Relaxed point defects in SnBa2O4 (I4/mmm)

Each is one defect in a periodic cell, named by the atoms that it adds and removes. Nearby atoms may have rearranged, and its site needn't be the most stable one. Unless it was free, the lattice is the bulk crystal's, which may come from another functional.

O in place of one Ba atom (Ba17O37Sn9, charge -1, atomic moments summing to 0.9 μB), loosely relaxed in r2SCAN:
63
Lattice="-6.2381 -6.2381 -6.6563 -6.2381 6.2381 -6.6563 6.2381 -6.2381 -6.6563" pbc="T T T"
O -5.941 -6.246 -17.759
O -4.003 -8.47 -15.371
O -8.47 -3.985 -15.367
O -4.004 -4.003 -15.371
Ba -2.076 -10.397 -15.241
Ba -2.125 -6.236 -15.235
Ba -10.396 -2.077 -15.243
Ba -6.237 -2.129 -15.234
Ba -2.075 -2.078 -15.241
Sn -4.18 -8.289 -13.348
O -2.061 -8.319 -13.269
Sn 0.008 -8.318 -13.282
O -4.078 -6.235 -13.285
Sn -8.288 -4.179 -13.346
Sn -4.178 -4.181 -13.348
O -2.06 -4.151 -13.267
Sn 0.009 -4.155 -13.283
O -6.233 -4.074 -13.283
O -8.325 -2.063 -13.258
O -4.14 -2.065 -13.263
Sn -8.318 0.002 -13.284
Sn -4.153 0.003 -13.278
O 0.002 -10.442 -13.199
O 0.002 -2.032 -13.204
O -10.442 0.001 -13.217
O -2.022 0.002 -13.165
Ba -6.237 -6.236 -11.483
Ba -2.084 -6.234 -11.357
Ba -6.231 -2.086 -11.354
Ba -2.136 -10.333 -11.314
O -4.159 -8.306 -11.258
O -8.306 -4.164 -11.255
O -4.158 -4.162 -11.257
Ba -10.33 -2.132 -11.306
Ba -2.132 -2.135 -11.314
O 0.004 -8.299 -11.218
O 0.007 -4.169 -11.218
O -8.294 0.003 -11.22
O -4.201 0.004 -11.219
O -0.664 0.009 -10.129
O -2.135 -6.236 -8.689
O 2.158 -6.238 -8.68
O -2.231 -2.247 -8.711
O -6.232 -2.139 -8.686
O -6.232 2.138 -8.686
Ba -4.159 -4.158 -8.586
Ba 0.003 -4.102 -8.578
Ba -4.082 0.001 -8.59
O 0.003 -6.235 -6.686
Sn -2.052 -2.056 -6.689
O -6.225 0.002 -6.672
O -2.088 -4.171 -6.603
O 2.097 -4.168 -6.607
O 0.003 -2.159 -6.627
O -4.165 -2.09 -6.604
O -2.153 0.001 -6.63
O -4.164 2.092 -6.605
Ba -4.097 -4.108 -4.65
Ba 0.004 -4.147 -4.697
Ba -4.141 0 -4.696
O -2.071 -2.072 -4.597
O -0.012 0.002 -2.125
Sn -0.001 0.001 -0.104

O in place of one Ba atom (Ba17O37Sn9, charge -3, atomic moments summing to 0.8 μB), loosely relaxed in r2SCAN:
63
Lattice="-6.2381 -6.2381 -6.6563 -6.2381 6.2381 -6.6563 6.2381 -6.2381 -6.6563" pbc="T T T"
O -5.999 -6.25 -18.016
O -3.99 -8.482 -15.367
O -3.987 -4.017 -15.367
O -8.36 -3.798 -15.32
Ba -10.368 -2.088 -15.251
Ba -2.058 -10.416 -15.241
Ba -2.107 -6.251 -15.234
Ba -6.207 -2.124 -15.228
Ba -2.057 -2.085 -15.242
Sn -4.15 -8.312 -13.336
O -2.044 -8.296 -13.286
O -4.067 -6.249 -13.293
Sn -8.271 -4.175 -13.337
Sn -4.15 -4.187 -13.336
O -2.043 -4.205 -13.286
O -6.204 -4.08 -13.256
O -4.108 -2.086 -13.257
Sn -8.295 -0.013 -13.289
Sn -4.132 -0.013 -13.28
O -2.06 -0.013 -13.312
O -0.013 -6.251 -13.225
O -8.308 -2.066 -13.159
Ba -6.224 -6.251 -11.471
Ba -2.074 -6.25 -11.355
Ba -1.962 -10.369 -11.283
O -4.139 -8.285 -11.25
O -4.139 -4.213 -11.25
Ba -6.212 -2.093 -11.349
Ba -1.96 -2.133 -11.284
Ba -10.425 -2.026 -11.308
O -4.455 -0.013 -11.257
O 0.059 -8.338 -11.218
O 0.061 -4.161 -11.218
O -8.322 -0.014 -11.203
O -2.436 -0.015 -10.227
O -2.026 -6.251 -8.717
O 2.125 -6.251 -8.701
O -2.123 -2.466 -8.663
O -6.23 -2.064 -8.702
O -6.231 2.037 -8.702
Ba -4.131 -4.174 -8.596
Ba 0.03 -4.14 -8.571
Ba -4.173 -0.013 -8.56
O -4.114 -6.25 -6.776
Sn -6.209 -6.251 -6.689
O 0.01 -6.252 -6.715
O -6.214 -4.155 -6.696
Sn -2.033 -2.088 -6.68
O -2.132 -0.013 -6.671
O -6.214 4.129 -6.695
O 2.129 -4.178 -6.601
O 0.033 -2.182 -6.601
Sn -6.212 -2.086 -6.634
O -4.143 -2.099 -6.619
Sn -6.212 2.061 -6.634
O -4.142 2.074 -6.618
O -2.071 -4.198 -6.501
Ba -4.188 -4.238 -4.651
Ba 0.024 -4.171 -4.693
Ba -4.108 -0.013 -4.7
O -2.041 -2.024 -4.593
O -2.042 1.997 -4.593
O -0.013 -0.014 -2.094

O in place of one Sn atom (Ba18O37Sn8, charge +2, atomic moments summing to 1.7 μB), loosely relaxed in r2SCAN:
63
Lattice="-6.2381 -6.2381 -6.6563 -6.2381 6.2381 -6.6563 6.2381 -6.2381 -6.6563" pbc="T T T"
O -8.302 -4.153 -15.37
O -4.182 -4.148 -15.364
Ba -2.175 -10.239 -15.304
Ba -2.118 -6.222 -15.273
Ba -6.244 -2.173 -15.267
Ba -2.101 -2.205 -15.267
Sn -4.161 -8.312 -13.295
O -2.09 -8.26 -13.314
O -4.2 -6.235 -13.283
O 0.002 -6.241 -13.267
Sn -4.157 -4.157 -13.292
O -2.101 -4.219 -13.3
Sn -0.002 -4.198 -13.309
Sn -8.323 -4.149 -13.304
O -6.233 -4.143 -13.297
O 0.006 -2.185 -13.27
O -8.291 -2.077 -13.312
O -4.103 -2.056 -13.333
Sn -8.285 -0.001 -13.266
O 0.007 -10.264 -13.058
Ba -2.134 -6.225 -11.367
Ba -6.235 -2.114 -11.361
Ba -1.997 -2.06 -11.411
O -3.984 0.002 -11.363
O 0.004 -8.465 -11.288
O -8.308 -4.16 -11.242
O -4.185 -4.163 -11.23
O -0.004 -4.208 -11.224
O -8.382 0.004 -11.238
O 0.016 -0.021 -10.984
O -2.254 -6.233 -8.688
O 2.121 -6.24 -8.714
O -6.259 -2.097 -8.745
O -2.067 -2.09 -8.717
O 2.044 -2.085 -8.713
O -6.258 2.016 -8.737
Ba -4.157 -4.073 -8.582
Ba -0.011 -4.087 -8.617
Ba -4.106 0.014 -8.634
Ba -4.214 4.103 -8.56
Ba -0.004 -0.002 -8.515
O -4.055 -6.221 -6.992
O 4.474 -6.197 -6.883
O -0.023 -6.248 -6.693
Sn 1.987 -6.239 -6.71
O 2.126 -4.18 -6.675
Sn -6.241 -2.002 -6.707
O -4.155 -2.027 -6.674
O -4.144 2.024 -6.665
O -2.05 -4.158 -6.647
Sn -2.083 -2.083 -6.647
O 0.003 -2.074 -6.634
O -2.034 0.001 -6.641
Ba -0.022 0.003 -4.753
Ba -4.238 4.203 -4.791
Ba -4.163 -4.205 -4.741
Ba 4.172 -4.173 -4.711
Ba 0.002 -4.123 -4.704
Ba -4.113 0.01 -4.696
O -2.067 -2.089 -4.582
O 2.052 -2.087 -4.58
O -0.346 0.055 -2.055
O -0.433 0.038 -0.659

O in place of one Sn atom (Ba18O37Sn8, charge -2), loosely relaxed in r2SCAN:
63
Lattice="-6.2381 -6.2381 -6.6563 -6.2381 6.2381 -6.6563 6.2381 -6.2381 -6.6563" pbc="T T T"
O -8.302 -4.15 -15.378
Ba -2.077 -10.245 -15.284
O -4.139 -8.319 -15.345
Ba -2.111 -6.248 -15.273
O -4.17 -4.185 -15.336
Ba -2.116 -2.287 -15.283
Ba -6.251 -2.105 -15.27
Ba -6.218 -6.24 -15.137
O -2.007 -0.235 -13.5
Sn -4.141 -8.321 -13.265
O -2.086 -8.244 -13.272
Sn 0.016 -8.243 -13.288
O 0.025 -6.225 -13.284
Sn -4.16 -4.167 -13.256
O -2.103 -4.245 -13.269
Sn -8.324 -4.133 -13.306
O -6.235 -4.128 -13.269
O -8.291 -2.079 -13.332
O -4.134 -2.078 -13.312
O -4.174 -6.244 -13.243
O -6.215 0.013 -13.236
Ba -10.608 -1.866 -11.491
Ba -1.86 -10.552 -11.43
Ba -6.245 -2.07 -11.363
Ba -1.863 -1.98 -11.421
Ba -2.07 -6.24 -11.323
O -3.951 -0.006 -11.332
O 0.024 -8.218 -11.193
O -4.228 -4.176 -11.189
O 0.026 -4.208 -11.216
O -8.285 -4.135 -11.245
O -8.304 -0.001 -11.242
O -0.021 -0.001 -10.906
O -6.266 1.932 -8.766
O -1.92 -6.216 -8.745
O 2.013 -6.226 -8.732
O -2.081 -2.102 -8.708
O -6.258 -1.96 -8.748
Ba 0.007 -4.13 -8.619
Ba -4.11 0.007 -8.641
Ba -4.203 -4.158 -8.505
Ba -4.254 4.215 -8.509
O -4.047 -6.22 -6.786
Sn -2.06 -6.23 -6.673
Sn 2.058 -6.241 -6.707
O 2.167 -4.173 -6.657
O -2.046 -4.144 -6.659
O -6.19 -3.958 -6.654
O -4.127 -1.991 -6.675
Sn -6.232 2.035 -6.657
O -4.135 2.027 -6.691
O -6.246 3.996 -6.739
Sn -2.077 -2.089 -6.641
O 0.017 -2.119 -6.629
O -2.053 0.008 -6.623
Ba -4.345 -4.354 -4.812
Ba -0.031 0 -4.759
Ba 0.003 -4.157 -4.705
Ba -4.13 0.013 -4.685
O -2.033 -2.08 -4.589
O 2.017 -2.071 -4.545
O -0.565 -0.136 -2.259
O -0.722 0.255 -0.874

O in place of one Sn atom (Ba18O37Sn8, charge -4), loosely relaxed in r2SCAN:
63
Lattice="-6.2381 -6.2381 -6.6563 -6.2381 6.2381 -6.6563 6.2381 -6.2381 -6.6563" pbc="T T T"
O -5.708 -6.744 -17.516
O -4.168 -4.179 -15.419
Ba -2.099 -6.232 -15.327
Ba -6.227 -2.104 -15.328
Ba -1.902 -1.904 -15.215
O -4.122 -6.232 -13.36
O -2.077 -4.183 -13.351
O -6.228 -4.129 -13.369
Sn -4.124 -4.128 -13.354
O -8.243 -2.102 -13.351
O -4.183 -2.081 -13.359
O -2.097 -8.249 -13.349
Ba -10.303 -2.171 -11.473
Ba -1.831 -1.843 -11.499
Ba -2.088 -6.204 -11.398
Ba -6.2 -2.096 -11.395
O -4.184 -8.29 -11.3
O -0.019 -8.2 -11.269
O 0.027 -4.282 -11.266
O -4.18 -4.176 -11.292
O -8.19 -0.027 -11.269
O -4.283 0.015 -11.267
O -0.514 0.513 -10.855
O -2.012 -6.245 -8.8
O 2.021 -6.234 -8.796
O -2.056 -2.07 -8.766
O 2.11 -2.115 -8.756
O -6.247 -2.017 -8.799
O -6.234 2.014 -8.795
O -2.117 2.113 -8.757
Ba -0.005 -4.141 -8.669
Ba -4.139 -0.01 -8.671
Ba -4.335 -4.34 -8.555
Ba 4.341 -4.347 -8.543
Ba 0.004 -0.008 -8.463
Ba -4.34 4.336 -8.543
O -4.016 -6.272 -6.692
Sn -2.044 -6.25 -6.704
O 0.003 -6.241 -6.741
Sn 2.05 -6.233 -6.701
O 4.022 -6.212 -6.683
O -2.054 -4.163 -6.697
O 2.009 -4.144 -6.69
O -6.267 -4.021 -6.688
O -4.159 -2.055 -6.708
Sn -2.111 -2.115 -6.701
O -0.008 -2.116 -6.701
Sn 2.084 -2.087 -6.715
Sn -6.246 -2.048 -6.705
O -6.239 -0.001 -6.736
O -2.112 -0.012 -6.708
Sn -6.228 2.045 -6.701
O -4.139 2.003 -6.692
Sn -2.081 2.078 -6.718
O -6.205 4.017 -6.687
Ba -0.003 0 -4.877
Ba -4.391 -4.399 -4.843
Ba 4.067 -4.071 -4.815
Ba -0.033 -4.15 -4.738
Ba -4.144 -0.043 -4.738
O -2.068 -2.067 -4.637
O -2.051 2.051 -4.645
O -0.004 -0.001 -2.48

O in place of one Sn atom (Ba18O37Sn8, charge -6), loosely relaxed in r2SCAN:
63
Lattice="-6.2381 -6.2381 -6.6563 -6.2381 6.2381 -6.6563 6.2381 -6.2381 -6.6563" pbc="T T T"
O -6.237 -4.168 -16.689
O -4.09 -8.375 -15.428
O -3.745 -4.169 -15.373
Ba -6.238 -2.131 -15.418
Ba -2.089 -6.277 -15.338
Ba -6.237 -6.233 -15.275
Ba -1.912 -1.959 -15.232
O -6.237 -4.138 -13.46
O -4.127 -6.27 -13.394
Sn -4.115 -4.166 -13.379
O -8.255 -2.111 -13.39
O -4.218 -2.112 -13.389
O -10.261 -0.046 -13.354
O -2.212 -0.047 -13.352
O 0.002 -10.269 -13.288
O -2.086 -8.313 -13.335
O -2.062 -4.243 -13.197
Ba -1.95 -2.015 -11.49
O 0.003 -7.852 -11.353
Ba -2.105 -6.259 -11.394
Ba -6.236 -2.148 -11.434
O 0.001 -4.333 -11.26
O -8.213 -4.202 -11.316
O -4.259 -4.203 -11.315
O -8.192 -0.053 -11.278
O -4.282 -0.054 -11.277
O 0.005 -0.655 -10.919
O -6.236 -6.218 -9.172
O -2.041 -6.232 -8.806
O 2.043 -6.236 -8.805
O -6.238 -2.137 -8.805
O -2.141 -2.137 -8.77
O -6.237 2.028 -8.822
Ba 0.003 -4.153 -8.684
Ba -4.147 -0.04 -8.683
O -2.492 2.068 -8.718
Ba -4.322 4.275 -8.574
Ba -4.35 -4.365 -8.543
Ba 4.352 -4.369 -8.542
O -6.237 -0.008 -6.93
O -6.237 3.977 -6.761
Sn -2.047 -6.267 -6.714
Sn 2.051 -6.267 -6.714
O 0.002 -6.216 -6.712
O -2.006 -4.181 -6.726
O 2.009 -4.182 -6.726
O 0.002 -2.157 -6.729
Sn -6.236 -2.052 -6.696
O -4.148 -2.073 -6.679
Sn -2.097 -2.129 -6.72
Sn 2.101 -2.13 -6.722
O -2.108 -0.031 -6.737
Sn -6.237 2.011 -6.702
Sn -2.121 2.072 -6.725
O -4.175 1.993 -6.541
Ba 0.002 -0.009 -4.929
Ba -4.299 -4.367 -4.779
Ba 4.3 -4.365 -4.779
Ba 0.002 -4.171 -4.763
Ba -4.281 4.22 -4.836
O -2.034 -2.083 -4.655
O 2.038 -2.084 -4.656
Ba -4.128 -0.021 -4.736

O in place of one Sn atom (Ba18O37Sn8, charge +1, atomic moments summing to 0.8 μB), loosely relaxed in r2SCAN:
63
Lattice="-6.2381 -6.2381 -6.6563 -6.2381 6.2381 -6.6563 6.2381 -6.2381 -6.6563" pbc="T T T"
O -8.305 -4.162 -15.374
O -4.174 -4.167 -15.36
Ba -2.178 -10.235 -15.305
Ba -2.123 -6.223 -15.287
Ba -2.117 -2.219 -15.275
Ba -6.275 -2.13 -15.269
Ba -6.239 -6.236 -15.176
Sn -4.167 -8.307 -13.292
O -2.093 -8.261 -13.316
O -4.219 -6.237 -13.283
O 0.019 -6.239 -13.277
O -6.238 -4.154 -13.297
Sn -4.165 -4.164 -13.286
O -2.106 -4.224 -13.305
O -0.035 -2.184 -13.301
O -8.296 -2.095 -13.324
O -4.107 -2.061 -13.33
O -6.248 -0.01 -13.288
O -0.016 -10.272 -13.075
Ba -10.509 -1.964 -11.477
Ba -2.126 -6.225 -11.35
Ba -6.262 -2.104 -11.367
Ba -1.996 -2.073 -11.411
O -3.954 -0.003 -11.356
O 0.002 -8.451 -11.298
O -4.185 -4.17 -11.217
O 0.005 -4.199 -11.242
O -8.259 0.004 -11.237
O -0.046 0.009 -10.97
O -1.98 -6.242 -8.753
O 2.128 -6.241 -8.712
O -6.254 -2.101 -8.748
O -2.073 -2.076 -8.726
O 2.063 -2.067 -8.712
O -6.256 2.011 -8.743
Ba -0.034 -4.126 -8.632
Ba -4.107 0.014 -8.643
Ba -4.155 -4.179 -8.532
Ba -4.215 4.201 -8.515
O 4.458 -6.205 -6.891
O -4.07 -6.212 -6.726
Sn -2.076 -6.237 -6.668
Sn 1.988 -6.24 -6.701
O 2.124 -4.176 -6.676
O -2.043 -4.137 -6.668
O -4.161 -2.052 -6.684
Sn -2.086 -2.082 -6.657
Sn -6.242 -2.005 -6.714
Sn -6.244 2.047 -6.665
O -4.151 2.05 -6.68
Sn -2.092 2.089 -6.652
O 0.001 -2.064 -6.642
O -2.057 0.002 -6.649
Ba -4.185 -4.275 -4.766
Ba -0.031 0.001 -4.767
Ba 4.161 -4.164 -4.707
Ba -0.023 -4.134 -4.709
Ba -4.116 0.016 -4.705
O -2.071 -2.066 -4.589
O 2.053 -2.078 -4.569
O -2.076 2.061 -4.586
O -0.344 0.045 -2.064
O -0.439 0.017 -0.665

O in place of one Sn atom (Ba18O37Sn8, charge -1, atomic moments summing to 0.9 μB), loosely relaxed in r2SCAN:
63
Lattice="-6.2381 -6.2381 -6.6563 -6.2381 6.2381 -6.6563 6.2381 -6.2381 -6.6563" pbc="T T T"
O -8.323 -4.132 -15.365
Ba -2.121 -10.227 -15.279
Ba -2.133 -6.237 -15.281
O -4.164 -4.148 -15.345
Ba -2.117 -2.251 -15.279
Ba -6.261 -2.12 -15.281
O -2.104 -8.242 -13.285
O -4.196 -6.238 -13.259
O 0.02 -6.239 -13.282
Sn -4.16 -4.159 -13.268
O -2.105 -4.237 -13.284
Sn -8.333 -4.142 -13.294
O -6.236 -4.122 -13.281
O -8.293 -2.088 -13.305
O -4.086 -2.053 -13.31
O -6.241 -0.002 -13.234
Ba -1.906 -10.502 -11.411
Ba -6.26 -2.091 -11.357
Ba -1.889 -1.971 -11.411
Ba -2.087 -6.238 -11.336
O -3.936 -0.001 -11.349
O 0.006 -8.284 -11.238
O -8.275 -4.175 -11.232
O -4.22 -4.167 -11.204
O 0.006 -4.203 -11.235
O -8.32 0 -11.247
O -0.056 0.007 -10.924
O -6.261 -1.955 -8.76
O -6.261 1.943 -8.762
O -1.922 -6.237 -8.746
O 2.082 -6.24 -8.703
O -2.088 -2.107 -8.707
O 2.078 -2.092 -8.689
Ba -0.023 -4.116 -8.627
Ba -4.108 0.002 -8.643
Ba -4.194 -4.163 -8.514
Ba -0.009 -0.001 -8.493
Ba -4.202 4.167 -8.514
O 4.414 -6.245 -6.946
O -4.053 -6.237 -6.801
Sn -2.072 -6.237 -6.673
Sn 1.995 -6.238 -6.691
O 2.149 -4.184 -6.654
O -6.269 -3.998 -6.734
Sn -6.242 -2.018 -6.669
O -4.15 -2.032 -6.664
Sn -6.242 2.018 -6.668
O -4.148 2.03 -6.664
O -6.269 3.994 -6.742
O -2.052 -4.148 -6.648
Sn -2.094 -2.094 -6.637
O 0.002 -2.112 -6.625
Sn 2.078 -2.078 -6.612
O -2.073 0.001 -6.632
Ba -4.368 -4.357 -4.835
Ba -0.028 0.003 -4.768
Ba -4.379 4.359 -4.833
Ba -0.02 -4.149 -4.701
Ba -4.143 0 -4.69
O -2.035 -2.056 -4.576
O 2.017 -2.068 -4.549
O -0.357 -0.001 -2.105
O -0.459 0.023 -0.694

O in place of one Sn atom (Ba18O37Sn8, charge -3, atomic moments summing to 0.9 μB), loosely relaxed in r2SCAN:
63
Lattice="-6.2381 -6.2381 -6.6563 -6.2381 6.2381 -6.6563 6.2381 -6.2381 -6.6563" pbc="T T T"
O -5.73 -6.745 -17.535
O -4.156 -4.161 -15.41
Ba -2.105 -6.235 -15.328
Ba -6.231 -2.109 -15.328
Ba -2.009 -2.013 -15.226
O -2.104 -8.253 -13.346
O -4.161 -6.232 -13.336
O -6.228 -4.166 -13.336
O -2.087 -4.185 -13.347
Sn -4.137 -4.141 -13.335
O -8.249 -2.109 -13.347
O -4.181 -2.092 -13.347
Ba -1.826 -1.831 -11.523
Ba -2.077 -6.204 -11.394
Ba -6.2 -2.081 -11.394
O -0.022 -8.242 -11.28
O -4.194 -4.198 -11.269
O 0.026 -4.24 -11.28
O -8.239 -0.027 -11.28
O -4.234 0.021 -11.279
O -0.507 0.502 -10.879
O -1.977 -6.241 -8.804
O 1.981 -6.241 -8.804
O -2.078 -2.083 -8.754
O -6.236 -1.983 -8.804
O -6.235 1.978 -8.803
Ba -0.004 -4.134 -8.672
O 2.12 -2.122 -8.746
Ba -4.129 -0.008 -8.672
O -2.116 2.114 -8.746
Ba -4.227 -4.23 -8.57
Ba 4.246 -4.247 -8.543
Ba 0.001 -0.002 -8.472
Ba -4.243 4.242 -8.542
O -4.033 -6.264 -6.761
O 4.037 -6.218 -6.762
O -6.26 -4.037 -6.761
O -6.213 4.032 -6.76
Sn -2.051 -6.247 -6.714
O 0.002 -6.24 -6.713
Sn 2.055 -6.234 -6.713
O -2.055 -4.152 -6.69
O 2.015 -4.135 -6.689
Sn -6.243 -2.055 -6.714
O -4.148 -2.058 -6.691
Sn -2.098 -2.102 -6.679
O -0.007 -2.078 -6.68
Sn 2.075 -2.076 -6.698
O -6.236 -0.002 -6.715
O -2.074 -0.012 -6.679
O -4.131 2.009 -6.689
Sn -6.23 2.05 -6.713
Sn -2.071 2.07 -6.698
Ba -4.41 -4.412 -4.868
Ba 4.088 -4.089 -4.821
Ba 0.002 -0.002 -4.83
Ba -4.085 4.084 -4.821
Ba -0.035 -4.162 -4.738
Ba -4.158 -0.04 -4.738
O -2.041 -2.046 -4.612
O 2.042 -2.042 -4.621
O -2.038 2.038 -4.62
O -0.001 -0.003 -2.406

O in place of one Sn atom (Ba18O37Sn8, charge -5, atomic moments summing to 0.9 μB), relaxed in r2SCAN:
63
Lattice="-6.2381 -6.2381 -6.6563 -6.2381 6.2381 -6.6563 6.2381 -6.2381 -6.6563" pbc="T T T"
O -6.237 -4.401 -16.739
O -3.797 -4.125 -15.37
Ba -6.236 -2.231 -15.422
Ba -2.089 -6.244 -15.33
Ba -1.909 -1.965 -15.226
O -6.236 -4.175 -13.468
O -2.093 -8.313 -13.384
O -4.122 -6.272 -13.379
Sn -4.113 -4.17 -13.366
O -2.221 -0.042 -13.356
O -8.264 -2.118 -13.34
O -4.209 -2.118 -13.339
O -2.06 -4.223 -13.198
Ba -1.951 -1.971 -11.494
Ba -2.094 -6.28 -11.398
Ba -6.236 -2.143 -11.42
O 0.003 -7.984 -11.34
O -8.233 -4.2 -11.305
O -4.239 -4.202 -11.305
O -8.206 -0.025 -11.28
O -4.268 -0.026 -11.279
O 0.001 -4.309 -11.238
O 0.005 -0.258 -11.007
O -2.021 -6.291 -8.811
O 2.024 -6.293 -8.81
O -6.236 -2.076 -8.816
O -2.06 -2.094 -8.784
O 2.065 -2.096 -8.784
O -6.237 2.042 -8.788
Ba 0.002 -4.191 -8.676
Ba -4.146 -0.006 -8.673
O -2.439 2.113 -8.713
Ba -4.356 -4.379 -8.565
Ba 4.359 -4.38 -8.565
Ba -4.326 4.271 -8.569
Ba 0.002 -0.077 -8.539
O -6.237 -0.003 -6.852
O -2.012 -4.189 -6.76
O 2.015 -4.189 -6.76
O -4.014 -6.281 -6.701
Sn -2.039 -6.28 -6.725
O 0.002 -6.261 -6.729
Sn 2.042 -6.28 -6.724
O -6.237 -4.032 -6.677
O 0.002 -2.178 -6.682
Sn -6.236 -2.057 -6.72
O -4.142 -2.073 -6.728
Sn -2.095 -2.135 -6.723
Sn 2.098 -2.136 -6.724
O -2.113 -0.033 -6.722
Sn -6.236 2.03 -6.673
Sn -2.122 2.069 -6.71
O -6.236 4.004 -6.675
O -4.174 2.015 -6.541
Ba 0.002 -0.024 -4.908
Ba -4.252 -4.326 -4.835
Ba 4.254 -4.326 -4.835
Ba 0.002 -4.177 -4.753
Ba -4.282 4.266 -4.838
O -2.069 -2.116 -4.659
O 2.073 -2.117 -4.659
Ba -4.14 -0.042 -4.74
O 0.001 -0.001 -2.506

Ba in place of one O atom (Ba19O35Sn9, charge +2), loosely relaxed in r2SCAN:
63
Lattice="-6.2381 -6.2381 -6.6563 -6.2381 6.2381 -6.6563 6.2381 -6.2381 -6.6563" pbc="T T T"
Sn -6.224 -6.239 -19.7
O -8.262 -4.019 -15.513
O -4.127 -8.309 -15.417
O -4.127 -4.169 -15.417
Ba -2.062 -6.24 -15.318
Ba -6.188 -2.044 -15.272
Ba -2.022 -2.017 -15.251
Ba -5.773 -6.239 -15.152
Ba -10.427 -2.012 -15.228
Sn -4.155 -8.317 -13.352
O -2.072 -8.223 -13.403
O -2.072 -4.255 -13.403
O -6.212 -4.214 -13.371
Sn -4.155 -4.16 -13.351
O 0.002 -10.326 -13.288
O -4.101 -6.238 -13.297
O -0.052 -6.239 -13.294
O 0.002 -2.151 -13.288
O -8.276 -2.114 -13.332
O -4.128 -2.103 -13.301
O -10.32 0.001 -13.308
Sn -4.142 0 -13.257
O -2.138 -0.002 -12.907
Ba -2.078 -9.842 -11.479
Ba -2.079 -2.636 -11.481
Ba -2.064 -6.239 -11.372
Ba -10.264 -2.18 -11.424
Ba -6.249 -2.113 -11.4
O -4.163 -8.252 -11.278
O 0.036 -8.245 -11.276
Ba -6.233 -6.238 -11.333
O -4.164 -4.224 -11.278
O 0.036 -4.233 -11.276
O -8.252 0.001 -11.28
O -4.362 -0.001 -11.17
Ba -2.086 0.004 -10.112
O -2.024 -2.218 -8.856
O -6.256 -2.076 -8.75
O -6.259 2.075 -8.75
O -2.046 -6.239 -8.745
O 2.224 -6.238 -8.673
Ba -4.19 -4.227 -8.571
Ba 0.051 -4.194 -8.615
Ba 4.217 -4.222 -8.595
Ba -4.606 0 -8.519
O -2.044 0 -7.11
Sn -2.048 -2.044 -6.773
Sn -2.048 2.045 -6.775
Sn -2.035 -6.238 -6.681
O 0.041 -6.238 -6.715
O -2.037 -4.123 -6.677
Sn -6.207 -2.067 -6.688
O -4.129 -2.045 -6.728
O 0.026 -2.025 -6.715
O -4.13 2.044 -6.727
Sn -6.207 2.066 -6.688
O 2.112 -4.135 -6.643
Ba -4.025 -4.057 -4.768
Ba -0.01 -4.125 -4.743
O -2.06 -1.945 -4.691
Ba -4.119 -0.001 -4.703
O -2.062 1.946 -4.692
O -0.085 0 -1.868

Ba in place of one O atom (Ba19O35Sn9, charge +4), relaxed in r2SCAN:
63
Lattice="-6.2381 -6.2381 -6.6563 -6.2381 6.2381 -6.6563 6.2381 -6.2381 -6.6563" pbc="T T T"
O -8.279 -3.998 -15.499
O -4.116 -8.31 -15.411
O -4.114 -4.165 -15.411
Ba -2.082 -10.362 -15.339
Ba -2.055 -6.238 -15.297
Ba -10.378 -2.068 -15.275
Ba -2.082 -2.114 -15.338
Ba -6.191 -2.035 -15.257
Ba -5.728 -6.237 -15.136
O -2.06 -8.242 -13.395
O -6.206 -4.189 -13.401
O -2.059 -4.235 -13.394
O -4.083 -6.238 -13.307
O -0.061 -6.239 -13.284
Sn -4.144 -4.143 -13.345
O -8.3 -2.096 -13.33
O -4.082 -2.077 -13.298
Sn -8.293 0 -13.311
O 0.006 -10.447 -13.173
O 0.006 -2.03 -13.174
Sn -4.096 0 -13.241
O -10.506 -0.001 -13.106
O -1.924 -0.001 -12.713
Ba -2.101 -9.858 -11.462
Ba -2.101 -2.618 -11.463
Ba -2.071 -6.24 -11.369
Ba -10.243 -2.215 -11.416
Ba -6.24 -2.112 -11.409
O -4.164 -8.267 -11.289
O 0.041 -8.282 -11.271
O -4.163 -4.209 -11.289
O 0.042 -4.194 -11.272
O -8.283 0.001 -11.275
O -4.293 0 -11.182
Ba -2.102 0.001 -9.988
O -2.042 -2.239 -8.844
O -2.182 -6.239 -8.69
O -6.251 -2.146 -8.712
O -6.252 2.145 -8.712
O 2.339 -6.238 -8.625
Ba -4.141 -4.171 -8.617
Ba 0.048 -4.203 -8.6
Ba -4.666 0 -8.512
O -2.041 0 -7.121
Sn -2.053 -2.05 -6.776
Sn -2.053 2.05 -6.775
O 0.05 -6.238 -6.719
O -2.062 -4.143 -6.675
Sn -6.212 -2.098 -6.661
O -4.144 -2.051 -6.732
Sn 2.095 -2.095 -6.689
O 0.032 -2.049 -6.746
Sn -6.212 2.098 -6.663
O -4.144 2.05 -6.732
O 2.156 -4.161 -6.641
Ba -0.002 -4.127 -4.753
Ba -4.005 -4.025 -4.761
Ba -0.004 0 -4.75
O -2.076 -1.974 -4.711
Ba -4.119 0.001 -4.712
O -2.076 1.973 -4.711
O -0.121 -0.001 -2.14
Sn -0.028 0 -0.169
